Relaxed surfaces of Mg2LiInTe4 (I-4)

Miller indices refer to the conventional cell with roughly a = 6.3 Å, c = 12.5 Å. A slab's termination, or an adsorbate's site, needn't be the most stable one. Unless it was free, the lattice is the bulk crystal's, which may come from another functional.

A (102) slab (5 In, 5 Li, 10 Mg and 20 Te atoms), relaxed in r2SCAN+rVV10 with the first 8 atoms held:
40
Lattice="6.407 0 0 0 18.1447 0 0 0 23.4999" pbc="T T F"
Mg 3.203 2.285 11.748
Te 4.832 4.541 11.706
In 3.203 6.822 11.748
Li 3.203 11.358 11.748
Te 4.779 13.584 11.736
Mg 3.203 15.894 11.748
Te 4.826 0.026 11.794
Te 4.784 9.135 11.756
Te 4.94 4.563 6.882
Te 5.011 0.016 7.041
Te 4.913 9.065 7.083
Te 4.875 13.598 7.051
Li 3.513 15.953 7.48
Mg 3.68 2.321 7.671
Mg 3.599 6.693 7.702
In 3.627 11.356 7.878
Li 6.264 4.496 9.268
In 6.393 0.014 9.416
Mg 6.344 13.724 9.4
Te 1.648 15.885 9.44
Te 1.577 2.341 9.493
Te 1.532 6.717 9.489
Mg 6.401 9.016 9.476
Te 1.503 11.374 9.608
Te 1.594 11.297 13.944
Te 1.519 2.233 13.974
In 0.029 13.593 14.017
Te 1.525 15.97 13.981
Mg 6.387 4.625 14.064
Te 1.632 6.857 14.065
Li 6.292 0.019 14.179
Mg 6.287 9.043 14.176
In 3.665 2.318 15.703
Mg 3.596 15.923 15.745
Mg 3.65 11.278 15.789
Li 3.547 6.856 16.017
Te 4.971 13.649 16.405
Te 4.982 4.548 16.459
Te 4.946 9.082 16.526
Te 4.858 0.031 16.571

A (110) slab (3 In, 3 Li, 6 Mg and 12 Te atoms), relaxed in r2SCAN+rVV10 with the first 8 atoms held:
24
Lattice="7.8602 0 0 -2.6378 7.4044 0 0 0 25.7033" pbc="T T F"
Mg 3.93 0 11.734
Te 6.577 0.9 11.7
In -1.319 3.702 11.734
Te 1.333 4.609 11.767
Mg 0 0 13.999
Te 2.606 0.975 13.995
Li 2.611 3.702 13.999
Te 5.178 4.623 14.003
Te 6.637 0.813 6.847
Te 1.438 4.522 7.027
Mg -0.996 3.389 7.749
In 1.675 7.176 7.772
Li 7.726 0.029 9.343
Te 5.203 4.693 9.425
Te 2.488 0.897 9.459
Mg 2.613 3.698 9.485
Te 6.539 0.956 16.21
Te 1.295 4.613 16.163
In 3.899 0.005 16.38
Mg 6.503 3.761 16.445
Mg 3.029 3.497 18.036
Li -2.471 7.214 18.212
Te 2.641 0.871 18.635
Te 5.34 4.61 18.707

A (101) slab (3 In, 3 Li, 6 Mg and 12 Te atoms), relaxed in r2SCAN+rVV10 with the first 12 atoms held:
24
Lattice="6.407 0 0 -3.2035 7.1778 0 0 0 30.8302" pbc="T T F"
Te 4.779 0.679 11.478
Li 0 5.748 12.193
Te 1.581 3.642 12.903
In 0 1.444 13.627
Te -1.575 6.445 14.308
Mg 3.203 4.318 15.06
Te 4.826 2.189 15.817
Mg 3.203 0.015 16.493
Te 1.575 4.997 17.212
Li 0 2.889 17.927
Te 1.581 0.783 18.637
In 3.203 5.763 19.36
Te 1.313 6.778 7.241
Te 1.722 2.197 8.403
In 0.426 4.618 8.53
Mg -0.032 0.145 9.17
Te -1.753 5.121 10.197
Mg 3.176 2.81 10.684
Te 4.74 3.503 20.077
Mg 3.052 1.4 20.912
Te 1.548 6.424 21.568
Mg 0.424 3.918 21.783
Li 0.027 0.339 23.281
Te 1.84 2.193 23.26

A (110) slab (6 In, 6 Li, 12 Mg and 24 Te atoms), relaxed in r2SCAN+rVV10:
48
Lattice="9.0608 0 0 0 12.8465 0 0 0 27.939" pbc="T T F"
Te 6.706 4.68 6.915
Te 2.304 4.893 7.107
Li 4.627 6.125 7.437
Mg 8.929 5.781 7.719
Mg 6.668 3.07 9.115
Te 4.487 1.369 9.206
Te 9.044 1.517 9.22
In 2.335 3.076 9.208
Te 0.006 8.217 9.262
Te 4.508 8.128 9.372
Mg 2.259 9.516 10.15
In 6.788 9.436 10.188
Te 6.807 4.872 11.448
Te 2.195 4.856 11.526
Mg 0.018 0.271 11.626
Li 4.517 0.312 11.636
Li 0.001 6.469 11.62
Mg 4.479 6.37 11.678
Te 2.311 11.524 11.922
Te 6.757 11.505 11.937
Mg 2.26 3.31 13.785
In 6.811 3.374 13.788
Te 0.013 8.104 13.883
Te 4.511 8.11 13.908
Te 4.55 1.687 14.031
Te 9.048 1.681 14.056
Mg 6.8 9.733 14.154
In 2.25 9.797 14.151
Te 2.304 5.081 16.002
Te 6.75 5.101 16.017
Li 9.06 0.046 16.319
Li 4.543 6.735 16.303
Mg 9.043 6.694 16.313
Mg 4.582 12.793 16.261
Te 6.866 11.279 16.413
Te 2.254 11.295 16.491
In 2.273 3.013 17.751
Mg 6.801 3.092 17.789
Te 4.553 1.704 18.567
Te 9.055 1.794 18.677
Te 4.573 7.792 18.733
Te 0.017 7.941 18.719
In 6.726 9.499 18.731
Mg 2.393 9.493 18.824
Mg 0.132 12.204 20.22
Li 4.434 12.548 20.502
Te 6.757 11.317 20.832
Te 2.355 11.104 21.024
